Relaxed structures from a DFT study of Ta on Mo's site at the 1/2⟨111⟩ edge dislocation in Mo (Im-3m)

They can include metastable forms and reference structures, such as a clean host or a free molecule. Learned potentials proposed many of the starting structures, and made any amorphous part.

The defect in the dipole's cell (Mo608Ta), relaxed in PBEsol with the first 430 atoms held:
609
Lattice="39.4671 0 0 0.48 30.9928 -2.5555 0 0 7.6665" pbc="T T T"
Mo 0.737 15.525 -1.279
Mo 19.166 15.548 -1.276
Mo 3.352 15.666 -1.283
Mo 16.553 15.688 -1.271
Mo 5.978 15.79 -1.285
Mo 13.926 15.808 -1.269
Mo 8.623 15.868 -1.281
Mo 11.278 15.875 -1.274
Mo 19.305 20.083 -1.265
Mo 3.249 20.169 -1.292
Mo 16.651 20.191 -1.264
Mo 5.921 20.255 -1.288
Mo 8.605 20.305 -1.281
Mo 11.294 20.31 -1.274
Mo 13.979 20.27 -1.267
Mo 3.116 24.606 -1.279
Mo 16.776 24.633 -1.279
Mo 5.853 24.684 -1.278
Mo 8.585 24.732 -1.278
Mo 11.314 24.739 -1.277
Mo 14.043 24.704 -1.277
Mo 19.711 28.874 -1.284
Mo 2.982 28.958 -1.275
Mo 16.897 29.002 -1.282
Mo 5.782 29.067 -1.276
Mo 8.563 29.141 -1.276
Mo 14.105 29.103 -1.283
Mo 11.332 29.156 -1.281
Mo 7.921 9.15 -0.061
Mo 0.536 0.027 -0.001
Mo 17.433 0.123 -0.001
Mo 3.369 0.162 -0.002
Mo 6.193 0.287 -0.003
Mo 14.602 0.259 -0.001
Mo 8.998 0.365 -0.001
Mo 11.792 0.355 -0.001
Mo 26 4.092 0.002
Mo 28.751 4.053 -0.001
Mo 31.499 4.063 -0.003
Mo 34.255 4.121 -0.004
Mo 23.237 4.174 0.003
Mo 37.024 4.211 -0.005
Mo 0.342 4.321 -0.009
Mo 20.457 4.281 0.006
Mo 3.151 4.448 -0.015
Mo 17.654 4.41 0.012
Mo 6.005 4.602 -0.018
Mo 14.806 4.567 0.015
Mo 11.882 4.737 0
Mo 8.942 4.756 -0.001
Mo 26.061 8.509 -0.007
Mo 28.769 8.474 -0.003
Mo 31.477 8.481 0.001
Mo 34.185 8.527 0.005
Mo 23.36 8.578 -0.009
Mo 36.887 8.604 0.007
Mo 20.668 8.673 -0.008
Mo 39.581 8.703 0.005
Mo 2.783 8.817 0
Mo 17.996 8.785 -0.003
Mo 15.368 8.926 0.015
Mo 5.402 8.957 -0.021
Mo 10.372 9.237 0.008
Mo 28.786 12.909 -0.006
Mo 31.459 12.915 0.003
Mo 26.12 12.958 -0.013
Mo 34.122 12.977 0.009
Mo 23.472 13.054 -0.015
Mo 36.768 13.08 0.011
Mo 20.845 13.179 -0.012
Mo 39.395 13.207 0.009
Mo 2.541 13.349 0.006
Mo 18.233 13.32 -0.008
Mo 5.145 13.5 0.004
Mo 15.631 13.474 -0.004
Mo 7.76 13.626 0.002
Mo 13.021 13.609 -0.001
Mo 10.391 13.67 0
Mo 20.969 17.727 0.007
Mo 39.271 17.75 -0.011
Mo 2.426 17.883 -0.013
Mo 18.353 17.864 0.012
Mo 5.066 17.995 -0.012
Mo 15.719 17.981 0.014
Mo 7.724 18.072 -0.007
Mo 10.396 18.096 0.002
Mo 13.065 18.064 0.01
Mo 2.286 22.367 -0.008
Mo 15.813 22.448 0.007
Mo 18.508 22.36 0.006
Mo 4.986 22.452 -0.007
Mo 7.693 22.509 -0.004
Mo 10.401 22.529 0.001
Mo 13.109 22.507 0.004
Mo 2.124 26.756 0.004
Mo 18.688 26.756 -0.007
Mo 4.898 26.854 0.002
Mo 7.657 26.924 0.001
Mo 10.407 26.95 0
Mo 13.156 26.926 -0.003
Mo 15.914 26.857 -0.004
Mo 21.696 30.924 -0.001
Mo 38.594 30.931 -0.001
Mo 12.836 9.119 0.058
Mo 4.847 6.682 1.25
Mo 7.726 6.818 1.226
Mo 22.242 2.038 1.281
Mo 36.157 2.006 1.274
Mo 38.969 2.127 1.272
Mo 19.421 2.17 1.283
Mo 2.33 2.26 1.269
Mo 16.58 2.319 1.285
Mo 5.179 2.408 1.269
Mo 8.033 2.543 1.271
Mo 13.721 2.477 1.281
Mo 10.875 2.571 1.279
Mo 25.12 6.316 1.276
Mo 27.85 6.268 1.276
Mo 30.578 6.262 1.276
Mo 33.309 6.298 1.277
Mo 22.385 6.396 1.278
Mo 36.044 6.367 1.277
Mo 19.643 6.496 1.283
Mo 38.785 6.46 1.275
Mo 2.066 6.567 1.267
Mo 16.886 6.612 1.296
Mo 14.068 6.742 1.31
Mo 11.056 6.852 1.3
Mo 27.882 10.699 1.27
Mo 30.571 10.69 1.277
Mo 33.258 10.725 1.284
Mo 22.534 10.842 1.262
Mo 25.2 10.752 1.264
Mo 35.934 10.801 1.29
Mo 38.594 10.906 1.29
Mo 1.764 11.03 1.288
Mo 19.887 10.957 1.265
Mo 17.268 11.093 1.27
Mo 4.369 11.178 1.281
Mo 14.681 11.264 1.281
Mo 6.945 11.353 1.271
Mo 12.107 11.42 1.286
Mo 9.524 11.462 1.274
Mo 22.646 15.356 1.27
Mo 38.463 15.43 1.279
Mo 20.036 15.499 1.276
Mo 1.608 15.573 1.275
Mo 17.425 15.642 1.284
Mo 4.225 15.71 1.271
Mo 6.857 15.822 1.271
Mo 14.804 15.772 1.287
Mo 9.509 15.879 1.276
Mo 12.163 15.86 1.284
Mo 1.477 20.097 1.264
Mo 4.138 20.201 1.263
Mo 14.872 20.248 1.29
Mo 17.538 20.157 1.291
Mo 6.814 20.276 1.27
Mo 9.502 20.311 1.276
Mo 12.19 20.302 1.284
Mo 4.029 24.635 1.277
Mo 17.689 24.604 1.276
Mo 6.765 24.704 1.276
Mo 9.495 24.739 1.278
Mo 12.223 24.732 1.278
Mo 14.953 24.684 1.278
Mo 1.106 28.876 1.282
Mo 3.917 28.997 1.28
Mo 17.833 28.961 1.272
Mo 6.712 29.097 1.28
Mo 12.255 29.145 1.275
Mo 15.033 29.074 1.272
Mo 9.486 29.154 1.278
Mo 37.95 4.246 2.55
Mo 1.275 4.361 2.545
Mo 4.096 4.495 2.539
Mo 6.971 4.659 2.537
Mo 26.964 8.493 2.55
Mo 21.564 8.639 2.547
Mo 24.26 8.552 2.547
Mo 6.254 9.014 2.521
Mo 8.748 9.203 2.507
Mo 27.007 12.936 2.544
Mo 24.353 13.019 2.54
Mo 21.718 13.135 2.542
Mo 19.102 13.271 2.546
Mo 0.676 17.796 2.544
Mo 3.303 17.923 2.542
Mo 5.95 18.025 2.544
Mo 3.185 22.398 2.547
Mo 5.887 22.475 2.549
Mo 19.617 26.718 2.547
Mo 1.48 0.072 2.554
Mo 18.378 0.075 2.554
Mo 4.312 0.206 2.554
Mo 15.544 0.216 2.554
Mo 7.13 0.321 2.553
Mo 12.727 0.331 2.556
Mo 9.93 0.373 2.554
Mo 24.16 4.143 2.558
Mo 26.917 4.074 2.557
Mo 29.666 4.051 2.554
Mo 32.417 4.078 2.552
Mo 35.176 4.148 2.552
Mo 21.386 4.243 2.561
Mo 18.592 4.365 2.566
Mo 15.761 4.51 2.57
Mo 12.871 4.684 2.567
Mo 9.923 4.78 2.555
Mo 29.671 8.472 2.554
Mo 32.38 8.492 2.558
Mo 35.087 8.55 2.561
Mo 37.787 8.635 2.562
Mo 1.008 8.739 2.56
Mo 18.882 8.746 2.551
Mo 3.665 8.86 2.552
Mo 16.235 8.876 2.562
Mo 13.665 9.045 2.599
Mo 11.18 9.222 2.593
Mo 29.677 12.905 2.552
Mo 32.348 12.93 2.561
Mo 35.006 13.008 2.566
Mo 37.646 13.12 2.566
Mo 0.801 13.253 2.564
Mo 3.409 13.399 2.561
Mo 16.498 13.422 2.551
Mo 6.015 13.547 2.559
Mo 13.892 13.569 2.553
Mo 8.635 13.652 2.557
Mo 11.269 13.661 2.556
Mo 19.227 17.82 2.566
Mo 16.6 17.945 2.569
Mo 13.952 18.041 2.567
Mo 8.614 18.086 2.55
Mo 11.287 18.092 2.56
Mo 19.405 22.326 2.561
Mo 16.712 22.421 2.562
Mo 8.596 22.52 2.553
Mo 11.304 22.526 2.557
Mo 14.012 22.491 2.56
Mo 3.05 26.791 2.558
Mo 16.837 26.826 2.55
Mo 5.819 26.882 2.557
Mo 8.574 26.938 2.556
Mo 11.323 26.948 2.554
Mo 14.074 26.907 2.552
Mo 39.539 30.976 2.555
Mo 23.177 1.997 3.836
Mo 37.092 2.045 3.829
Mo 20.364 2.124 3.837
Mo 0.443 2.17 3.827
Mo 3.277 2.308 3.824
Mo 17.53 2.267 3.84
Mo 14.674 2.425 3.839
Mo 6.132 2.458 3.825
Mo 8.98 2.568 3.826
Mo 11.822 2.555 3.837
Mo 26.031 6.296 3.831
Mo 28.759 6.262 3.831
Mo 31.488 6.269 3.831
Mo 34.22 6.318 3.832
Mo 23.297 6.366 3.832
Mo 36.957 6.397 3.832
Mo 0.233 6.494 3.828
Mo 20.558 6.461 3.835
Mo 2.987 6.605 3.816
Mo 17.809 6.572 3.845
Mo 5.788 6.724 3.801
Mo 8.73 6.847 3.791
Mo 26.093 10.73 3.821
Mo 28.778 10.691 3.827
Mo 31.467 10.697 3.834
Mo 34.152 10.747 3.842
Mo 23.421 10.809 3.817
Mo 36.823 10.834 3.845
Mo 20.767 10.916 3.819
Mo 39.476 10.945 3.845
Mo 18.138 11.045 3.824
Mo 2.636 11.076 3.842
Mo 5.231 11.236 3.833
Mo 15.54 11.203 3.832
Mo 7.805 11.399 3.826
Mo 12.967 11.376 3.841
Mo 10.387 11.468 3.835
Mo 23.518 15.311 3.824
Mo 36.719 15.337 3.837
Mo 20.905 15.451 3.829
Mo 39.334 15.478 3.833
Mo 2.48 15.62 3.828
Mo 18.296 15.595 3.837
Mo 15.679 15.732 3.841
Mo 5.101 15.752 3.825
Mo 7.739 15.848 3.828
Mo 13.045 15.837 3.841
Mo 10.394 15.881 3.835
Mo 2.362 20.134 3.819
Mo 18.423 20.121 3.846
Mo 5.028 20.23 3.821
Mo 15.762 20.221 3.846
Mo 7.709 20.293 3.827
Mo 10.398 20.313 3.834
Mo 13.085 20.288 3.841
Mo 2.202 24.575 3.833
Mo 18.602 24.572 3.83
Mo 4.942 24.661 3.832
Mo 7.675 24.72 3.832
Mo 10.405 24.741 3.833
Mo 13.133 24.72 3.833
Mo 15.864 24.66 3.832
Mo 2.045 28.918 3.836
Mo 18.771 28.919 3.827
Mo 4.851 29.034 3.835
Mo 15.964 29.04 3.828
Mo 7.638 29.122 3.835
Mo 13.179 29.128 3.829
Mo 10.409 29.159 3.832
Mo 15.018 6.695 3.86
Mo 12.106 6.833 3.881
Mo 19.324 0.027 5.11
Mo 2.425 0.117 5.11
Mo 5.254 0.248 5.109
Mo 16.488 0.17 5.109
Mo 8.065 0.348 5.109
Mo 13.663 0.298 5.111
Mo 10.86 0.369 5.109
Mo 25.081 4.116 5.113
Mo 27.834 4.061 5.111
Mo 30.582 4.054 5.108
Mo 33.335 4.097 5.107
Mo 22.313 4.207 5.115
Mo 36.099 4.179 5.106
Mo 19.526 4.322 5.119
Mo 38.878 4.283 5.103
Mo 2.211 4.403 5.099
Mo 5.047 4.546 5.093
Mo 16.71 4.458 5.126
Mo 13.843 4.626 5.127
Mo 7.948 4.712 5.099
Mo 10.895 4.772 5.108
Mo 25.16 8.528 5.103
Mo 27.866 8.482 5.106
Mo 30.574 8.474 5.11
Mo 33.283 8.508 5.114
Mo 22.462 8.607 5.102
Mo 35.988 8.576 5.117
Mo 19.774 8.708 5.104
Mo 38.685 8.668 5.117
Mo 1.898 8.776 5.114
Mo 17.114 8.829 5.112
Mo 4.54 8.907 5.101
Mo 14.512 8.981 5.139
Mo 7.095 9.082 5.061
Mo 9.574 9.234 5.087
Mo 27.895 12.919 5.101
Mo 30.568 12.907 5.111
Mo 25.235 12.986 5.096
Mo 33.236 12.951 5.118
Mo 35.888 13.042 5.121
Mo 22.594 13.093 5.096
Mo 19.972 13.224 5.099
Mo 38.521 13.163 5.121
Mo 1.672 13.3 5.119
Mo 4.277 13.45 5.115
Mo 17.365 13.37 5.104
Mo 14.762 13.523 5.107
Mo 6.886 13.59 5.114
Mo 12.146 13.64 5.111
Mo 9.513 13.667 5.112
Mo 1.55 17.84 5.099
Mo 20.099 17.774 5.12
Mo 17.478 17.906 5.124
Mo 4.184 17.96 5.098
Mo 14.837 18.013 5.123
Mo 6.836 18.051 5.101
Mo 9.504 18.094 5.109
Mo 12.177 18.081 5.118
Mo 4.085 22.426 5.103
Mo 17.611 22.392 5.118
Mo 6.79 22.494 5.105
Mo 9.499 22.527 5.11
Mo 12.207 22.519 5.113
Mo 14.913 22.471 5.117
Mo 3.974 26.824 5.113
Mo 17.761 26.792 5.105
Mo 6.739 26.905 5.112
Mo 9.491 26.947 5.111
Mo 12.239 26.94 5.108
Mo 14.993 26.884 5.107
Mo 20.75 30.972 5.11
Mo 12.011 9.179 5.168
Mo 6.746 6.771 6.35
Mo 21.304 2.08 6.392
Mo 38.03 2.085 6.383
Mo 1.385 2.214 6.382
Mo 18.477 2.218 6.394
Mo 4.227 2.357 6.38
Mo 15.628 2.372 6.396
Mo 7.084 2.505 6.384
Mo 12.77 2.521 6.391
Mo 9.927 2.575 6.386
Mo 24.209 6.34 6.387
Mo 26.94 6.28 6.386
Mo 29.668 6.26 6.387
Mo 32.398 6.281 6.387
Mo 35.132 6.341 6.387
Mo 21.472 6.427 6.389
Mo 37.871 6.428 6.387
Mo 1.149 6.53 6.381
Mo 18.727 6.533 6.397
Mo 3.913 6.644 6.367
Mo 15.956 6.653 6.412
Mo 13.098 6.794 6.433
Mo 9.837 6.851 6.375
Mo 26.987 10.712 6.378
Mo 29.674 10.688 6.385
Mo 32.363 10.709 6.392
Mo 24.31 10.779 6.374
Mo 35.044 10.772 6.399
Mo 21.649 10.878 6.373
Mo 37.71 10.868 6.401
Mo 0.888 10.987 6.401
Mo 19.011 11 6.377
Mo 3.505 11.125 6.396
Mo 16.403 11.146 6.383
Mo 6.089 11.297 6.385
Mo 13.826 11.325 6.396
Mo 8.665 11.438 6.381
Mo 11.248 11.452 6.396
Mo 21.775 15.403 6.383
Mo 37.592 15.383 6.391
Mo 29.687 19.521 -1.281
Mo 27.106 19.624 -1.29
Mo 32.276 19.59 -1.269
Mo 24.533 19.798 -1.277
Mo 34.842 19.767 -1.281
Mo 37.438 19.927 -1.288
Mo 21.935 19.954 -1.269
Mo 0.596 20.058 -1.292
Mo 27.962 24.177 -1.325
Mo 25.048 24.306 -1.304
Mo 22.264 24.426 -1.291
Mo 37.087 24.397 -1.265
Mo 19.515 24.538 -1.282
Mo 39.84 24.508 -1.275
Mo 28.249 28.448 -1.285
Mo 31.095 28.438 -1.271
Mo 33.941 28.543 -1.272
Mo 25.395 28.58 -1.286
Mo 22.542 28.733 -1.287
Mo 36.799 28.697 -1.27
Mo 39.631 28.832 -1.273
Mo 31.339 24.148 -1.222
Mo 34.287 24.279 -1.248
Mo 28.801 17.333 -0.001
Mo 31.438 17.342 -0.004
Mo 26.177 17.429 -0.001
Mo 34.061 17.45 -0.004
Mo 23.574 17.578 0.003
Mo 36.664 17.603 -0.008
Mo 28.896 21.774 -0.045
Mo 31.33 21.789 0.048
Mo 26.412 21.959 -0.042
Mo 33.821 21.986 0.03
Mo 23.839 22.124 -0.007
Mo 36.409 22.142 0
Mo 21.191 22.253 0.003
Mo 39.065 22.264 -0.007
Mo 30.148 26.225 0
Mo 27.188 26.327 -0.013
Mo 33.107 26.346 0.014
Mo 24.308 26.493 -0.017
Mo 35.978 26.509 0.013
Mo 21.48 26.634 -0.012
Mo 38.8 26.641 0.008
Mo 30.144 30.628 -0.001
Mo 27.345 30.675 -0.001
Mo 32.945 30.684 0
Mo 24.528 30.786 -0.001
Mo 35.763 30.797 0
Mo 28.987 24.147 1.231
Mo 25.997 24.262 1.243
Mo 30.587 1.849 1.275
Mo 25.039 1.928 1.28
Mo 27.819 1.856 1.279
Mo 33.362 1.905 1.274
Mo 27.908 15.139 1.269
Mo 30.564 15.118 1.277
Mo 25.267 15.227 1.267
Mo 33.216 15.177 1.283
Mo 35.847 15.291 1.283
Mo 30.549 19.524 1.277
Mo 27.96 19.573 1.264
Mo 33.129 19.645 1.284
Mo 25.394 19.74 1.275
Mo 35.705 19.823 1.272
Mo 22.804 19.906 1.284
Mo 20.185 20.042 1.289
Mo 38.309 19.973 1.265
Mo 32.345 24.187 1.323
Mo 35.23 24.319 1.299
Mo 23.184 24.386 1.26
Mo 38.007 24.436 1.286
Mo 1.289 24.542 1.278
Mo 20.43 24.503 1.271
Mo 29.194 28.435 1.271
Mo 26.35 28.528 1.271
Mo 32.04 28.458 1.283
Mo 34.896 28.596 1.284
Mo 23.489 28.684 1.268
Mo 37.745 28.743 1.284
Mo 20.652 28.829 1.27
Mo 34.929 17.501 2.55
Mo 37.532 17.653 2.547
Mo 29.716 21.706 2.525
Mo 27.25 21.894 2.501
Mo 24.711 22.075 2.539
Mo 0.492 22.3 2.548
Mo 31.137 26.268 2.541
Mo 25.256 26.441 2.535
Mo 22.419 26.59 2.542
Mo 29.68 17.323 2.553
Mo 27.049 17.388 2.555
Mo 32.314 17.37 2.552
Mo 24.441 17.527 2.557
Mo 21.839 17.679 2.562
Mo 32.157 21.85 2.614
Mo 34.673 22.043 2.571
Mo 22.078 22.213 2.557
Mo 37.29 22.186 2.553
Mo 28.182 26.266 2.55
Mo 34.071 26.401 2.57
Mo 36.924 26.555 2.568
Mo 39.732 26.682 2.562
Mo 28.281 30.647 2.554
Mo 31.076 30.637 2.554
Mo 25.469 30.744 2.555
Mo 33.88 30.715 2.556
Mo 36.707 30.841 2.555
Mo 22.64 30.877 2.555
Mo 28.742 1.847 3.834
Mo 25.969 1.897 3.836
Mo 31.511 1.861 3.83
Mo 34.292 1.936 3.83
Mo 28.792 15.122 3.828
Mo 31.449 15.13 3.835
Mo 26.144 15.191 3.822
Mo 34.096 15.211 3.84
Mo 28.819 19.533 3.824
Mo 31.416 19.545 3.838
Mo 26.249 19.679 3.824
Mo 33.986 19.704 3.836
Mo 23.671 19.855 3.837
Mo 36.569 19.878 3.825
Mo 21.062 19.999 3.843
Mo 39.185 20.016 3.82
Ta 30.19 24.104 3.839
Mo 26.956 24.219 3.788
Mo 24.115 24.347 3.809
Mo 21.345 24.465 3.824
Mo 38.925 24.473 3.838
Mo 30.145 28.433 3.834
Mo 27.297 28.485 3.825
Mo 32.992 28.498 3.839
Mo 24.443 28.631 3.824
Mo 35.847 28.645 3.84
Mo 21.596 28.782 3.825
Mo 38.69 28.789 3.839
Mo 33.337 24.235 3.871
Mo 36.158 24.359 3.852
Mo 28.067 21.83 5.048
Mo 30.56 17.326 5.109
Mo 27.925 17.357 5.11
Mo 33.19 17.406 5.107
Mo 25.309 17.477 5.112
Mo 22.707 17.629 5.116
Mo 35.797 17.552 5.105
Mo 38.401 17.702 5.101
Mo 30.499 21.709 5.148
Mo 25.563 22.021 5.085
Mo 35.531 22.095 5.12
Mo 22.96 22.171 5.108
Mo 38.175 22.226 5.105
Mo 1.388 22.334 5.103
Mo 20.299 22.29 5.116
Mo 29.163 26.261 5.127
Mo 32.12 26.282 5.119
Mo 26.221 26.38 5.094
Mo 23.359 26.543 5.095
Mo 35.032 26.46 5.129
Mo 37.862 26.599 5.121
Mo 1.196 26.72 5.116
Mo 20.547 26.677 5.101
Mo 29.212 30.633 5.11
Mo 26.41 30.704 5.109
Mo 32.008 30.654 5.111
Mo 23.584 30.831 5.11
Mo 34.822 30.755 5.111
Mo 37.65 30.886 5.11
Mo 32.973 21.926 5.154
Mo 29.665 1.843 6.388
Mo 26.895 1.874 6.391
Mo 32.436 1.88 6.385
Mo 24.11 1.961 6.391
Mo 35.223 1.968 6.386
Mo 29.678 15.115 6.385
Mo 27.025 15.161 6.379
Mo 32.334 15.151 6.393
Mo 34.973 15.249 6.395
Mo 24.392 15.267 6.379
